Relaxed surfaces of BiZn7O3F13 (P21/m)

Miller indices refer to the conventional cell with roughly a = 18.8 Å, b = 6.3 Å, c = 4.7 Å, beta = 89.7°. A slab's termination, or an adsorbate's site, needn't be the most stable one. Unless it was free, the lattice is the bulk crystal's, which may come from another functional.

A (40-1) slab (8 Bi, 104 F, 24 O and 56 Zn atoms), relaxed in r2SCAN+rVV10:
192
Lattice="6.3204 0 0 0 26.7014 0 0 0 27.1399" pbc="T T F"
O 3.172 13.326 6.971
O 6.309 13.326 6.971
F 0.01 6.626 7.28
F 3.15 6.626 7.28
F 0.003 20.076 7.289
F 3.157 20.076 7.289
F 3.162 26.677 7.346
F 6.318 26.677 7.346
O 1.58 15.638 8.185
O 4.74 11.069 8.334
Bi 4.74 13.105 8.302
Bi 1.58 13.584 8.259
Zn 1.58 6.647 8.401
Zn 4.74 6.607 8.388
F 1.58 11.291 8.411
F 4.74 15.389 8.352
F 4.74 17.899 8.354
Zn 1.58 20.129 8.42
Zn 4.74 20.105 8.383
Zn 1.58 0.018 8.456
Zn 4.74 0.024 8.464
F 1.58 2.097 8.528
F 4.74 2.105 8.528
F 1.58 4.546 8.531
F 4.74 4.552 8.548
F 1.58 8.801 8.452
F 1.58 22.188 8.546
F 4.74 22.218 8.476
F 4.74 8.609 8.609
Zn 0.036 16.753 8.604
Zn 3.124 16.753 8.604
F 1.58 18.115 8.635
F 1.58 24.639 8.624
Zn 3.196 9.943 8.699
Zn 6.284 9.943 8.699
F 4.74 24.659 8.666
Zn 0.004 3.325 8.787
Zn 3.156 3.325 8.787
Zn 3.163 23.414 8.832
Zn 6.317 23.414 8.832
O 0.02 13.36 9.694
O 3.14 13.36 9.694
F 0.033 6.622 9.83
F 3.127 6.622 9.83
F 3.231 20.197 9.834
F 6.25 20.197 9.834
F 0.006 0.077 9.892
F 3.154 0.077 9.892
O 3.195 16.675 10.574
O 6.286 16.675 10.574
F 0 3.314 10.735
F 3.16 3.314 10.735
F 0.039 9.929 10.663
F 3.122 9.929 10.663
F 0.005 23.391 10.781
F 3.155 23.391 10.781
F 4.74 11.887 11.739
Zn 3.182 13.259 11.713
Zn 6.298 13.259 11.713
Zn 0.008 6.642 11.788
Zn 3.152 6.642 11.788
F 1.58 12.015 11.78
F 1.58 14.695 11.822
O 1.58 18.929 11.804
Zn 0.02 20.135 11.802
Zn 3.14 20.135 11.802
Zn 3.164 0.047 11.857
Zn 6.317 0.047 11.857
F 1.58 5.33 11.899
F 4.74 5.339 11.879
F 4.74 7.948 11.88
F 1.58 7.956 11.909
O 4.74 14.446 11.901
Bi 1.58 16.935 11.893
F 4.74 18.666 11.898
F 4.74 21.39 11.932
F 1.58 25.439 11.932
F 4.74 25.442 11.903
F 1.58 1.347 11.982
F 4.74 1.354 11.977
Zn 4.74 9.922 11.973
Zn 1.58 9.97 12
Bi 4.74 16.438 11.986
F 1.58 21.502 12.03
Zn 1.58 3.342 12.069
Zn 4.74 3.351 12.072
Zn 4.74 23.433 12.078
Zn 1.58 23.473 12.162
F 0.002 3.371 13.327
F 3.159 3.371 13.327
F 0.001 10.004 13.251
F 3.159 10.004 13.251
O 0.039 16.677 13.286
O 3.122 16.677 13.286
F 3.208 23.521 13.372
F 6.273 23.521 13.372
F 3.162 6.642 13.813
F 6.319 6.642 13.813
F 0.048 13.194 13.768
F 3.112 13.194 13.768
F 3.162 0.009 13.889
F 6.319 0.009 13.889
O 3.199 20.039 13.854
O 6.282 20.039 13.854
Zn 4.74 13.242 14.978
Zn 4.74 0.044 15.139
Zn 1.58 6.663 15.068
Zn 4.74 6.672 15.071
Zn 1.58 13.282 15.062
F 4.74 15.213 15.11
Zn 1.58 0.092 15.167
F 4.74 2.058 15.231
F 4.74 4.684 15.24
F 1.58 8.66 15.163
F 4.74 8.667 15.158
F 1.58 11.273 15.236
F 4.74 11.276 15.208
F 1.58 15.325 15.208
F 1.58 18.049 15.242
Bi 4.74 19.78 15.247
Bi 1.58 20.277 15.154
O 1.58 22.269 15.239
F 1.58 2.066 15.26
F 1.58 4.675 15.261
Zn 0.004 9.967 15.283
Zn 3.156 9.967 15.283
Zn 3.18 16.58 15.337
Zn 6.301 16.58 15.337
O 4.74 17.786 15.336
F 4.74 22.02 15.318
Zn 3.168 3.371 15.351
Zn 6.313 3.371 15.351
Zn 0.022 23.456 15.427
Zn 3.138 23.456 15.427
F 4.74 24.7 15.36
F 1.58 24.828 15.401
F 0 6.699 16.405
F 3.161 6.699 16.405
F 3.165 13.324 16.359
F 6.315 13.324 16.359
F 3.199 0.084 16.477
F 6.282 0.084 16.477
O 0.034 20.04 16.566
O 3.126 20.04 16.566
F 3.167 9.936 17.248
F 6.314 9.936 17.248
F 3.193 3.392 17.31
F 6.288 3.392 17.31
F 0.07 16.518 17.306
F 3.09 16.518 17.306
O 3.18 23.355 17.446
O 6.3 23.355 17.446
Zn 0.003 13.302 18.308
Zn 3.157 13.302 18.308
Zn 0.036 0.071 18.441
Zn 3.124 0.071 18.441
Zn 3.164 6.689 18.353
Zn 6.316 6.689 18.353
F 1.58 1.405 18.531
F 1.58 12.056 18.474
F 4.74 12.076 18.516
F 4.74 18.6 18.505
Zn 3.197 19.962 18.536
Zn 6.284 19.962 18.536
F 1.58 5.462 18.592
F 4.74 5.467 18.609
F 1.58 7.909 18.612
F 4.74 7.917 18.612
F 4.74 14.527 18.594
F 4.74 1.213 18.688
Zn 4.74 3.367 18.739
Zn 1.58 9.989 18.675
Zn 4.74 9.996 18.684
F 1.58 14.497 18.664
Zn 4.74 16.586 18.72
F 4.74 25.424 18.729
Zn 1.58 3.407 18.752
Zn 1.58 16.61 18.757
F 1.58 18.816 18.785
F 1.58 21.326 18.788
Bi 1.58 23.61 18.838
O 1.58 25.646 18.805
Bi 4.74 23.131 18.881
O 4.74 21.078 18.955
F 0.002 10.038 19.794
F 3.158 10.038 19.794
F 3.171 3.388 19.86
F 6.31 3.388 19.86
F 3.164 16.639 19.851
F 6.317 16.639 19.851
O 0.012 23.389 20.169
O 3.148 23.389 20.169

A (100) slab (2 Bi, 26 F, 6 O and 14 Zn atoms), relaxed in r2SCAN+rVV10 with the first 26 atoms held:
48
Lattice="4.7087 0 0 0 6.3204 0 0 0 32.7553" pbc="T T F"
O 3.737 3.194 11.555
O 3.737 6.287 11.555
F 1.39 4.74 12.043
O 1.492 1.58 12.275
Zn 2.387 0.021 13.07
Zn 2.387 3.14 13.07
F 3.283 4.74 13.943
F 3.411 1.58 13.983
F 0.995 3.206 14.522
F 0.995 6.275 14.522
Zn 0.083 1.58 15.392
Zn 0.014 4.74 15.409
F 3.814 0.003 16.294
F 3.814 3.158 16.294
F 1.473 1.58 16.805
F 1.456 4.74 16.828
Zn 2.399 3.163 17.713
Zn 2.399 6.317 17.713
F 3.327 1.58 18.617
F 3.335 4.74 18.616
F 0.975 0.004 19.119
F 0.975 3.156 19.119
Zn 0.041 1.58 20.026
Zn 0.052 4.74 20.022
F 3.826 3.164 20.928
F 3.826 6.317 20.928
F 1.946 1.58 7.206
F 1.422 4.74 7.16
Zn 2.24 3.236 8.123
Zn 2.24 6.245 8.123
O 3.334 4.74 8.786
F 3.405 1.58 9.224
O 1.009 0.017 9.691
O 1.009 3.144 9.691
Bi 4.553 4.74 10.399
Bi 0.145 1.58 10.807
F 1.465 1.58 21.439
F 1.467 4.74 21.439
Zn 2.405 0 22.337
Zn 2.405 3.16 22.337
F 3.376 1.58 23.216
F 3.374 4.74 23.219
F 1.092 0 23.822
F 1.092 3.16 23.822
Zn 0.005 1.58 24.682
Zn 0.004 4.74 24.683
F 4.153 0 25.651
F 4.153 3.16 25.651

A (20-1) slab (6 Bi, 78 F, 18 O and 42 Zn atoms), relaxed in r2SCAN+rVV10:
144
Lattice="6.3204 0 0 0 21.0989 0 0 0 29.5194" pbc="T T F"
F 0.01 16.816 7.343
F 3.15 16.816 7.343
Zn 4.74 16.769 8.447
Zn 1.58 16.83 8.468
F 4.74 18.694 9.01
F 1.58 18.876 9.002
O 3.177 2.565 9.064
O 6.304 2.565 9.064
F 1.58 8.409 9.11
F 4.74 8.418 9.099
F 3.162 13.221 9.344
F 6.318 13.221 9.344
Zn 0.001 9.45 9.627
Zn 3.159 9.45 9.627
Zn 3.196 19.908 9.645
Zn 6.285 19.908 9.645
O 4.74 21.091 9.639
F 1.58 0.165 9.755
F 1.58 10.764 9.808
F 4.74 10.763 9.82
F 0.02 16.46 9.766
F 3.141 16.46 9.766
Bi 4.74 1.928 10.263
Bi 1.58 2.403 10.36
Zn 1.58 12.731 10.374
Zn 4.74 12.73 10.381
O 1.58 4.383 10.923
F 4.74 4.114 11.016
F 1.58 14.569 11.307
F 4.74 14.585 11.29
F 0.001 8.87 11.549
F 3.16 8.87 11.549
F 0.039 19.332 11.504
F 3.121 19.332 11.504
Zn 0.034 5.343 11.609
Zn 3.126 5.343 11.609
Zn 0.005 15.765 11.64
Zn 3.155 15.765 11.64
O 0.027 1.728 11.653
O 3.133 1.728 11.653
F 0.002 12.199 11.715
F 3.158 12.199 11.715
F 4.74 6.525 11.769
F 1.58 6.646 12.049
F 4.74 17.058 12.04
F 1.58 17.05 12.071
Zn 4.74 8.503 12.732
Zn 1.58 8.506 12.81
Zn 1.58 18.894 12.802
Zn 4.74 18.864 12.776
F 4.74 20.814 13.192
F 4.74 10.397 13.34
F 1.58 20.932 13.268
F 1.58 10.381 13.368
O 3.194 4.726 13.492
O 6.286 4.726 13.492
Zn 3.182 1.013 13.567
Zn 6.299 1.013 13.567
Zn 3.164 11.7 13.594
Zn 6.317 11.7 13.594
F 3.165 15.247 13.565
F 6.316 15.247 13.565
O 4.74 2.146 13.991
F 1.58 2.432 14.016
F 3.219 8.005 13.978
F 6.262 8.005 13.978
F 0.004 18.56 13.986
F 3.156 18.56 13.986
F 1.58 12.892 14.076
F 4.74 12.901 14.077
Bi 4.74 3.997 14.711
Bi 1.58 4.492 14.808
Zn 1.58 14.794 14.752
Zn 4.74 14.794 14.767
F 1.58 16.688 15.443
F 4.74 16.696 15.443
F 0.058 0.484 15.542
F 3.102 0.484 15.542
F 4.74 6.058 15.504
O 1.58 6.344 15.528
F 3.164 11.028 15.534
F 6.316 11.028 15.534
Zn 0.004 17.888 15.925
Zn 3.157 17.888 15.925
O 0.034 3.763 16.028
O 3.126 3.763 16.028
Zn 0.022 7.476 15.952
Zn 3.139 7.476 15.952
F 0.005 14.341 15.955
F 3.155 14.341 15.955
F 1.58 19.192 16.179
F 4.74 19.208 16.151
F 4.74 8.656 16.251
F 1.58 8.774 16.328
Zn 1.58 10.725 16.744
Zn 4.74 10.694 16.718
Zn 4.74 21.082 16.709
Zn 1.58 21.085 16.788
F 4.74 12.538 17.449
F 4.74 1.844 17.47
F 1.58 12.53 17.479
F 1.58 1.964 17.75
F 3.163 17.389 17.804
F 6.318 17.389 17.804
Zn 3.194 3.146 17.91
Zn 6.286 3.146 17.91
O 3.187 6.761 17.866
O 6.293 6.761 17.866
Zn 3.166 13.823 17.879
Zn 6.315 13.823 17.879
F 3.199 10.256 18.016
F 6.281 10.256 18.016
F -0.001 20.718 17.971
F 3.161 20.718 17.971
F 1.58 15.003 18.229
F 4.74 15.019 18.212
F 1.58 4.375 18.503
O 4.74 4.106 18.597
Zn 1.58 16.858 19.138
Zn 4.74 16.857 19.145
Bi 4.74 6.087 19.159
Bi 1.58 6.561 19.256
F 1.58 18.825 19.7
F 4.74 18.825 19.712
F 4.74 8.325 19.765
F 3.18 13.129 19.753
F 6.301 13.129 19.753
O 1.58 8.497 19.881
Zn 0.035 9.68 19.874
Zn 3.125 9.68 19.874
Zn 3.161 20.139 19.893
Zn 6.319 20.139 19.893
F 0.002 16.367 20.175
F 3.158 16.367 20.175
F 1.58 0.071 20.421
F 4.74 0.08 20.41
O 0.017 5.925 20.455
O 3.144 5.925 20.455
F 4.74 10.713 20.518
F 1.58 10.895 20.51
Zn 1.58 12.819 21.073
Zn 4.74 12.758 21.052
F 3.17 12.772 22.176
F 6.31 12.772 22.176

A (201) slab (6 Bi, 78 F, 18 O and 42 Zn atoms), relaxed in r2SCAN+rVV10:
144
Lattice="6.3204 0 0 0 21.0161 0 0 0 32.0093" pbc="T T F"
F 4.74 19.444 7.181
F 1.58 19.787 7.439
Zn 3.23 19.723 8.412
Zn 6.25 19.723 8.412
F 0.034 17.74 8.975
F 3.126 17.74 8.975
F 1.58 13.219 9.531
F 4.74 13.22 9.546
O 4.74 20.242 9.542
Zn 4.74 16.707 9.673
Zn 1.58 16.709 9.779
F 1.58 20.212 9.867
F 0 15.515 10.004
F 3.161 15.515 10.004
Zn 0.005 13.529 10.618
Zn 3.155 13.529 10.618
O 3.165 1.29 11.225
O 6.316 1.29 11.225
F 0 11.543 11.235
F 3.16 11.543 11.235
Bi 4.74 20.98 11.442
F 4.74 17.415 11.461
F 1.58 17.415 11.601
F 1.58 7.012 11.68
F 4.74 6.98 11.699
Bi 1.58 0.116 11.878
Zn 1.58 10.491 11.889
Zn 4.74 10.495 11.886
F 1.58 13.911 11.984
F 4.74 13.948 11.987
F 3.163 9.29 12.174
F 6.317 9.29 12.174
O 3.167 19.743 12.166
O 6.314 19.743 12.166
Zn 0.004 7.305 12.767
Zn 3.157 7.305 12.767
Zn 3.191 17.852 12.805
Zn 6.289 17.852 12.805
F 0.021 5.31 13.359
F 3.14 5.31 13.359
F 0.054 15.886 13.374
F 3.106 15.886 13.374
F 4.74 0.709 13.625
F 1.58 11.184 13.713
F 4.74 11.186 13.713
O 1.58 0.797 13.792
Zn 4.74 14.716 13.814
Zn 1.58 14.65 13.862
Zn 1.58 4.213 13.989
Zn 4.74 4.293 13.974
O 4.74 18.047 13.969
F 1.58 7.709 14.139
F 4.74 7.688 14.145
F 1.58 18.275 14.113
F 3.194 3.038 14.254
F 6.286 3.038 14.254
F 3.162 13.447 14.344
F 6.319 13.447 14.344
Zn 0.02 1.095 14.937
Zn 3.14 1.095 14.937
Zn 3.163 11.558 14.948
Zn 6.318 11.558 14.948
F 3.166 9.655 15.527
F 6.315 9.655 15.527
O 3.21 20.199 15.547
O 6.271 20.199 15.547
F 4.74 15.298 15.724
F 1.58 4.899 15.818
F 4.74 4.927 15.822
Bi 4.74 18.792 15.814
F 1.58 15.263 15.866
Zn 1.58 8.425 16.003
Zn 4.74 8.413 16.006
F 4.74 1.575 16.144
F 1.58 11.911 16.188
F 4.74 11.939 16.191
Bi 1.58 19.062 16.196
F 1.58 1.539 16.285
F 0.005 7.183 16.482
F 3.155 7.183 16.482
O 0.05 17.654 16.463
O 3.111 17.654 16.463
Zn 0.002 5.28 17.061
Zn 3.158 5.28 17.061
Zn 3.18 15.742 17.072
Zn 6.301 15.742 17.072
F 0.001 3.39 17.666
F 3.159 3.39 17.666
F 0.034 13.8 17.755
F 3.126 13.8 17.755
F 1.58 9.15 17.864
F 4.74 9.129 17.871
F 4.74 19.579 17.897
Zn 1.58 12.545 18.036
Zn 4.74 12.625 18.021
O 1.58 19.807 18.04
Zn 4.74 2.188 18.147
Zn 1.58 2.122 18.196
O 4.74 16.041 18.218
F 1.58 5.652 18.296
F 4.74 5.653 18.296
F 1.58 16.128 18.385
F 3.214 0.952 18.636
F 6.267 0.952 18.636
F 3.181 11.528 18.65
F 6.3 11.528 18.65
Zn 3.164 9.533 19.242
Zn 6.317 9.533 19.242
Zn 0.031 20.002 19.204
Zn 3.129 20.002 19.204
F 0.003 7.548 19.836
F 3.157 7.548 19.836
O 0.007 18.111 19.843
O 3.153 18.111 19.843
F 1.58 2.89 20.022
F 4.74 2.927 20.025
Zn 1.58 6.343 20.123
Zn 4.74 6.347 20.121
Bi 4.74 16.721 20.132
F 4.74 9.826 20.329
F 1.58 9.858 20.311
F 4.74 20.439 20.408
F 1.58 20.439 20.548
Bi 1.58 16.874 20.568
F 0 5.295 20.774
F 3.16 5.295 20.774
O 0.005 15.548 20.785
O 3.155 15.548 20.785
Zn 3.165 3.309 21.391
Zn 6.316 3.309 21.391
F 0 1.323 22.006
F 3.16 1.323 22.006
F 4.74 17.642 22.142
Zn 4.74 0.129 22.23
Zn 1.58 0.131 22.336
F 1.58 3.617 22.463
F 4.74 3.619 22.478
O 1.58 17.612 22.467
F 3.194 20.114 23.034
F 6.286 20.114 23.034
Zn 0.07 18.131 23.597
Zn 3.09 18.131 23.597
F 4.74 18.067 24.571
F 1.58 18.41 24.828

A (100) slab (2 Bi, 26 F, 6 O and 14 Zn atoms), relaxed in r2SCAN+rVV10 with the first 24 atoms held:
48
Lattice="4.7087 0 0 0 6.3204 0 0 0 32.7917" pbc="T T F"
F 0.895 3.163 11.864
F 0.895 6.318 11.864
Zn 4.695 1.58 12.749
Zn 4.625 4.74 12.767
F 3.714 0.046 13.636
F 3.714 3.114 13.636
F 1.425 1.58 14.215
F 1.298 4.74 14.175
Zn 2.321 3.181 15.088
Zn 2.321 6.3 15.088
O 3.217 4.74 15.883
F 3.319 1.58 16.115
O 0.972 0.034 16.603
O 0.972 3.126 16.603
Bi 4.572 4.74 17.352
Bi 0.137 1.58 17.752
O 3.737 3.194 18.5
O 3.737 6.287 18.5
F 1.39 4.74 18.988
O 1.492 1.58 19.22
Zn 2.387 0.021 20.015
Zn 2.387 3.14 20.015
F 3.411 1.58 20.928
F 3.283 4.74 20.889
F 0.577 0.001 7.138
F 0.577 3.159 7.138
Zn 4.705 1.58 8.098
Zn 0.002 4.74 8.098
F 3.61 3.163 8.943
F 3.61 6.317 8.943
F 1.322 1.58 9.574
F 1.328 4.74 9.575
Zn 2.306 0.003 10.441
Zn 2.306 3.157 10.441
F 3.263 1.58 11.314
F 3.247 4.74 11.335
F 1.007 3.207 21.488
F 1.007 6.274 21.488
Zn 0.079 1.58 22.34
Zn 0.01 4.74 22.363
F 3.756 0.002 23.201
F 3.756 3.158 23.201
F 1.343 1.58 23.846
F 1.322 4.74 23.883
Zn 2.444 3.165 24.691
Zn 2.444 6.316 24.691
F 3.015 1.58 25.648
F 3.056 4.74 25.638

A (100) slab (4 Bi, 52 F, 12 O and 28 Zn atoms), relaxed in r2SCAN+rVV10:
96
Lattice="6.3204 0 0 0 9.4174 0 0 0 33.2978" pbc="T T F"
F 0.141 1.129 8.003
F 3.019 1.129 8.003
F 3.302 5.849 8.011
F 6.178 5.849 8.011
Zn 4.74 0.556 8.102
Zn 1.58 5.271 8.114
F 1.58 3.429 8.604
F 4.74 8.141 8.625
F 4.74 3.196 8.688
F 1.58 7.922 8.71
Zn 0.035 2.457 9.494
Zn 3.126 2.457 9.494
Zn 3.19 7.167 9.507
Zn 6.29 7.167 9.507
F 1.58 5.897 10.245
F 4.74 1.209 10.259
F 1.58 1.522 10.437
F 4.74 6.239 10.464
F 3.187 3.763 11.013
F 6.294 3.763 11.013
F 0.017 8.475 11.021
F 3.143 8.475 11.021
Zn 1.58 0.051 11.825
Zn 4.74 0.059 11.882
Zn 1.58 4.678 11.866
Zn 4.74 4.819 11.851
F 0.025 1.035 12.693
F 3.135 1.035 12.693
F 0.069 5.736 12.694
F 3.091 5.736 12.694
F 1.58 3.288 13.343
F 4.74 3.463 13.311
F 1.58 8.038 13.341
F 4.74 8.139 13.313
Zn 3.19 2.389 14.187
Zn 6.291 2.389 14.187
Zn 3.173 7.096 14.181
Zn 6.308 7.096 14.181
O 4.74 6.178 14.948
O 4.74 1.471 14.963
F 1.58 1.364 15.184
F 1.58 6.077 15.192
O 0.035 3.719 15.72
O 3.126 3.719 15.72
O 0.03 8.425 15.721
O 3.131 8.425 15.721
Bi 4.74 4.846 16.438
Bi 4.74 0.134 16.451
Bi 1.58 9.283 16.847
Bi 1.58 4.571 16.859
O 3.19 0.992 17.576
O 6.291 0.992 17.576
O 3.195 5.698 17.577
O 6.286 5.698 17.577
F 4.74 3.34 18.105
F 4.74 8.053 18.113
O 1.58 3.239 18.35
O 1.58 7.946 18.335
Zn 0.013 2.321 19.116
Zn 3.147 2.321 19.116
Zn 0.03 7.028 19.111
Zn 3.131 7.028 19.111
F 1.58 1.279 19.985
F 4.74 1.38 19.956
F 1.58 5.955 19.987
F 4.74 6.129 19.955
F 3.229 3.681 20.604
F 6.251 3.681 20.604
F 3.186 8.382 20.605
F 6.295 8.382 20.605
Zn 1.58 4.598 21.447
Zn 4.74 4.739 21.432
Zn 1.58 9.358 21.415
Zn 4.74 9.366 21.473
F 3.178 0.942 22.277
F 6.303 0.942 22.277
F 0.027 5.655 22.285
F 3.133 5.655 22.285
F 1.58 3.178 22.834
F 4.74 7.895 22.861
F 1.58 8.208 23.038
F 4.74 3.52 23.053
Zn 0.03 2.25 23.791
Zn 3.13 2.25 23.791
Zn 3.195 6.96 23.804
Zn 6.286 6.96 23.804
F 4.74 1.495 24.588
F 1.58 6.221 24.61
F 1.58 1.277 24.673
F 4.74 5.988 24.694
Zn 4.74 4.147 25.183
Zn 1.58 8.861 25.196
F 0.142 3.568 25.287
F 3.018 3.568 25.287
F 3.302 8.289 25.295
F 6.179 8.289 25.295

A (40-1) slab (12 Bi, 156 F, 36 O and 84 Zn atoms), relaxed in r2SCAN+rVV10 with the first 96 atoms held:
288
Lattice="6.3204 0 0 0 26.7014 0 0 0 33.7825" pbc="T T F"
F 0.003 0.04 13.889
F 3.158 0.04 13.889
F 3.164 6.656 13.934
F 6.317 6.656 13.934
O 3.194 20.006 13.873
O 6.287 20.006 13.873
F 0.046 13.222 13.983
F 3.114 13.222 13.983
O 1.58 22.261 15.1
Zn 1.58 0.097 15.219
Zn 4.74 0.06 15.158
F 1.58 2.079 15.197
F 4.74 2.083 15.169
Zn 3.163 3.376 15.207
Zn 6.317 3.376 15.207
F 1.58 4.671 15.221
F 4.74 4.676 15.227
Zn 1.58 6.673 15.226
Zn 4.74 6.678 15.236
F 1.58 8.675 15.234
F 4.74 8.681 15.241
Zn 4.74 13.255 15.242
F 4.74 15.227 15.218
Bi 1.58 20.264 15.185
F 4.74 22.025 15.193
Zn 0.021 23.456 15.168
Zn 3.14 23.456 15.168
F 4.74 24.708 15.181
F 1.58 24.826 15.243
Zn 0.003 9.976 15.254
Zn 3.157 9.976 15.254
F 1.58 11.269 15.292
F 4.74 11.272 15.264
Zn 1.58 13.291 15.304
F 1.58 15.345 15.28
Zn 3.181 16.597 15.293
Zn 6.3 16.597 15.293
F 1.58 18.028 15.268
Bi 4.74 19.788 15.276
O 4.74 17.792 15.361
F 3.206 0.13 16.478
F 6.275 0.13 16.478
F 0.004 6.696 16.527
F 3.156 6.696 16.527
F 3.163 13.311 16.572
F 6.318 13.311 16.572
O 0.034 20.046 16.589
O 3.126 20.046 16.589
F 0.003 3.378 17.211
F 3.158 3.378 17.211
O 3.194 23.344 17.194
O 6.287 23.344 17.194
F 3.164 9.993 17.256
F 6.317 9.993 17.256
F 0.046 16.559 17.304
F 3.114 16.559 17.304
O 1.58 25.599 18.421
Zn 0.021 0.093 18.489
Zn 3.14 0.093 18.489
F 4.74 1.344 18.503
Zn 1.58 3.435 18.54
Zn 4.74 3.398 18.479
F 1.58 5.417 18.519
F 4.74 5.42 18.49
Zn 3.163 6.713 18.529
Zn 6.317 6.713 18.529
F 1.58 8.008 18.542
F 4.74 8.014 18.548
Zn 1.58 10.011 18.547
F 4.74 18.565 18.54
Bi 1.58 23.602 18.507
F 4.74 25.362 18.514
F 1.58 1.462 18.564
Zn 4.74 10.016 18.557
F 1.58 12.013 18.556
F 4.74 12.018 18.562
Zn 0.003 13.313 18.575
Zn 3.157 13.313 18.575
F 1.58 14.606 18.613
F 4.74 14.61 18.585
Zn 1.58 16.629 18.625
Zn 4.74 16.592 18.564
F 1.58 18.683 18.601
Zn 3.181 19.934 18.614
Zn 6.3 19.934 18.614
F 1.58 21.366 18.59
Bi 4.74 23.126 18.597
O 4.74 21.13 18.683
F 3.206 3.468 19.799
F 6.275 3.468 19.799
F 0.004 10.034 19.848
F 3.156 10.034 19.848
F 3.163 16.649 19.893
F 6.318 16.649 19.893
O 0.034 23.384 19.91
O 3.126 23.384 19.91
O 3.172 13.298 7.114
O 6.308 13.298 7.114
F 0.005 20.012 7.286
F 3.155 20.012 7.286
F 3.162 26.69 7.32
F 6.318 26.69 7.32
F 0.008 6.654 7.371
F 3.152 6.654 7.371
O 1.58 15.604 8.244
F 4.74 22.189 8.345
Zn 1.58 0.005 8.436
Zn 4.74 0.011 8.443
O 4.74 11.044 8.4
Bi 4.74 13.081 8.446
Bi 1.58 13.554 8.4
F 4.74 15.363 8.438
F 4.74 17.865 8.357
Zn 1.58 20.095 8.423
Zn 4.74 20.068 8.377
F 1.58 22.163 8.414
F 1.58 2.086 8.479
F 4.74 2.094 8.478
F 1.58 4.535 8.476
F 4.74 4.539 8.495
Zn 1.58 6.637 8.493
Zn 4.74 6.597 8.488
F 1.58 8.783 8.519
F 1.58 11.264 8.494
F 1.58 24.615 8.482
F 4.74 24.634 8.523
Zn 0.036 16.728 8.615
Zn 3.124 16.728 8.615
Zn 0.004 3.313 8.705
Zn 3.156 3.313 8.705
F 4.74 8.59 8.716
Zn 3.196 9.921 8.738
Zn 6.284 9.921 8.738
F 1.58 18.086 8.655
Zn 3.163 23.389 8.661
Zn 6.317 23.389 8.661
O 0.021 13.326 9.843
O 3.139 13.326 9.843
F 3.232 20.194 9.827
F 6.249 20.194 9.827
F 0.006 0.043 9.868
F 3.154 0.043 9.868
F 0.035 6.579 9.925
F 3.125 6.579 9.925
O 3.193 16.635 10.585
O 6.287 16.635 10.585
F 0.004 23.379 10.613
F 3.157 23.379 10.613
F 0.001 3.333 10.654
F 3.159 3.333 10.654
F 0.042 9.945 10.704
F 3.118 9.945 10.704
O 1.58 18.916 11.784
Zn 0.019 20.119 11.813
Zn 3.142 20.119 11.813
Zn 3.163 0.04 11.853
Zn 6.317 0.04 11.853
F 1.58 1.341 11.913
F 4.74 1.348 11.911
F 4.74 5.333 11.943
Zn 0.008 6.633 11.903
Zn 3.152 6.633 11.903
F 4.74 7.938 11.938
F 4.74 11.882 11.881
F 1.58 12.016 11.944
Zn 3.182 13.249 11.907
Zn 6.299 13.249 11.907
F 1.58 14.687 11.918
Bi 1.58 16.925 11.894
F 4.74 18.652 11.876
F 4.74 21.377 11.898
F 1.58 21.489 11.945
Zn 4.74 23.423 11.89
F 1.58 25.432 11.876
F 4.74 25.436 11.851
Zn 1.58 3.334 11.969
Zn 4.74 3.342 11.97
F 1.58 5.324 11.969
F 1.58 7.948 11.97
Zn 4.74 9.909 11.981
Zn 1.58 9.96 12.024
O 4.74 14.435 12.018
Bi 4.74 16.427 11.99
Zn 1.58 23.458 11.963
F 0 3.346 13.225
F 3.16 3.346 13.225
F 3.206 23.503 13.177
F 6.275 23.503 13.177
F 3.162 9.979 13.267
F 6.319 9.979 13.267
O 0.036 16.692 13.285
O 3.124 16.692 13.285
F 0.002 6.711 20.516
F 3.159 6.711 20.516
O 3.196 26.698 20.497
O 6.284 26.698 20.497
F 0 13.343 20.557
F 3.161 13.343 20.557
F 0.046 19.887 20.606
F 3.114 19.887 20.606
Bi 1.58 0.262 21.792
O 1.58 2.254 21.764
F 4.74 4.673 21.839
Zn 4.74 6.729 21.758
Zn 1.58 6.78 21.802
F 4.74 8.741 21.812
F 1.58 8.752 21.845
F 1.58 11.356 21.84
F 4.74 11.366 21.814
Zn 1.58 13.347 21.813
Zn 4.74 13.355 21.813
Zn 4.74 19.932 21.819
F 4.74 21.901 21.837
F 4.74 2.002 21.865
Zn 0.022 3.44 21.875
Zn 3.138 3.44 21.875
F 1.58 4.808 21.901
Zn 3.168 10.056 21.879
Zn 6.312 10.056 21.879
F 1.58 15.341 21.871
F 4.74 15.348 21.87
Zn 0.003 16.649 21.93
Zn 3.157 16.649 21.93
F 1.58 17.954 21.932
F 4.74 17.958 21.906
Zn 1.58 19.968 21.892
F 1.58 22.014 21.885
F 1.58 24.739 21.907
Bi 4.74 26.465 21.888
Zn 3.179 23.272 21.97
Zn 6.302 23.272 21.97
O 4.74 24.475 21.999
F 3.202 6.745 23.079
F 6.278 6.745 23.079
F 3.161 13.356 23.128
F 6.32 13.356 23.128
O 0.033 0.054 23.198
O 3.127 0.054 23.198
F 3.164 20.012 23.17
F 6.317 20.012 23.17
O 3.181 3.364 23.94
O 6.3 3.364 23.94
F 3.195 10.11 23.857
F 6.285 10.11 23.857
F 3.166 16.646 23.914
F 6.315 16.646 23.914
F 0.071 23.197 23.956
F 3.089 23.197 23.956
Zn 0.036 6.768 25.045
Zn 3.124 6.768 25.045
F 1.58 8.099 25.066
Zn 3.165 13.376 25.077
Zn 6.316 13.376 25.077
Zn 0.003 20.002 25.121
Zn 3.157 20.002 25.121
F 4.74 25.305 25.128
Zn 3.197 26.663 25.168
Zn 6.284 26.663 25.168
F 1.58 1.327 25.345
Bi 1.58 3.608 25.337
F 4.74 5.425 25.288
F 4.74 7.906 25.263
Zn 1.58 10.093 25.294
Zn 4.74 10.052 25.289
F 1.58 12.15 25.288
F 4.74 12.154 25.306
F 1.58 14.595 25.304
F 4.74 14.603 25.304
Zn 1.58 16.678 25.339
Zn 4.74 16.684 25.347
F 1.58 18.757 25.26
F 4.74 18.775 25.3
Bi 4.74 3.135 25.382
O 1.58 5.645 25.382
F 1.58 21.202 25.437
F 4.74 21.228 25.369
Zn 1.58 23.323 25.406
Zn 4.74 23.296 25.36
F 1.58 25.526 25.426
O 4.74 1.085 25.538
F 3.168 10.035 26.411
F 6.312 10.035 26.411
F 0.002 16.701 26.462
F 3.158 16.701 26.462
F 3.165 23.379 26.496
F 6.315 23.379 26.496
O 0.012 3.391 26.668
O 3.148 3.391 26.668
